Relaxed structures: In0.125Ga0.875As/GaAs0.875P0.125 on GaAs(001)

Each layer is strained to the substrate's lattice, and an alloy is one quasirandom cell.

A superlattice of the two layers (As45Ga44In4P3), relaxed in r2SCAN:
96
Lattice="7.9917 0 0 0 7.9917 0 0 0 34.0654" pbc="T T T"
Ga 0.024 4.012 0.712
Ga 3.975 4.017 0.736
In 0.013 7.984 0.701
Ga 3.984 7.974 0.72
As 6.002 4.089 2.092
As 1.994 3.996 2.188
As 5.905 7.897 2.177
As 2.084 0.005 2.251
Ga 2.014 2.013 3.645
In 5.984 2.02 3.632
Ga 2.009 5.984 3.636
Ga 5.98 5.973 3.634
As 0.089 1.997 5.132
As 3.995 5.978 5.069
As 7.99 5.994 5.051
As 3.91 2.005 5.153
Ga 0.015 4.011 6.505
Ga 3.982 4.01 6.506
Ga 0.013 7.975 6.507
Ga 3.982 7.972 6.508
As 2.011 4.009 7.917
As 5.981 3.996 7.897
As 1.998 7.979 7.936
As 5.992 7.991 7.917
Ga 2.013 2.012 9.326
Ga 5.976 2.01 9.329
Ga 2.01 5.982 9.325
Ga 5.974 5.982 9.328
As 0.002 2.082 10.703
As 0.01 5.913 10.683
As 3.991 1.992 10.784
As 3.976 5.997 10.761
Ga 0.02 4.011 12.182
Ga 3.98 4.009 12.186
In 0.028 7.981 12.216
Ga 3.966 7.975 12.207
As 2.001 3.995 13.645
As 5.996 4.083 13.554
As 5.895 7.897 13.656
As 2.093 0.006 13.772
Ga 2.022 2.039 15.136
In 5.976 2.021 15.106
Ga 2.016 5.958 15.123
Ga 5.974 5.964 15.1
As 7.982 5.978 16.512
As 0.084 2.012 16.603
As 3.917 2.029 16.649
As 4.004 5.954 16.555
Ga 0.015 7.971 17.944
Ga 4.026 4.013 18.042
Ga 7.964 4.015 17.993
Ga 3.983 7.967 17.957
As 6 7.99 19.342
As 1.987 4.018 19.394
P 6.007 3.998 19.361
As 1.995 7.968 19.376
Ga 6.004 2.04 20.722
Ga 6 5.952 20.722
Ga 1.991 1.996 20.762
Ga 1.995 5.995 20.801
As 4.006 2.004 22.143
As 7.984 2.003 22.171
As 4.015 5.988 22.158
As 7.975 5.989 22.168
Ga 4.007 0.003 23.553
Ga 4 3.993 23.564
Ga 7.99 4.003 23.584
Ga 7.984 7.984 23.573
As 2.008 4.004 24.978
As 5.986 4.003 24.981
As 2.006 7.983 24.972
As 5.988 7.985 24.975
Ga 1.999 2.001 26.371
Ga 5.994 1.994 26.36
Ga 2.044 5.991 26.409
Ga 5.951 5.998 26.398
As 4.006 1.995 27.759
As 7.982 2.004 27.773
P 4.006 5.996 27.761
As 7.985 5.989 27.774
Ga 4.043 4.039 29.114
Ga 4.002 7.948 29.122
Ga 7.986 0.001 29.168
Ga 7.942 3.997 29.194
As 2.011 0.002 30.545
As 2.03 3.995 30.5
P 5.959 4.005 30.519
As 5.979 7.987 30.563
Ga 2.032 2.021 31.936
Ga 5.957 2.065 31.903
Ga 5.969 5.931 31.913
Ga 2.017 5.973 31.91
As 7.985 2.101 33.273
As 0.01 5.897 33.26
As 4.001 2.01 33.393
As 3.978 5.985 33.354
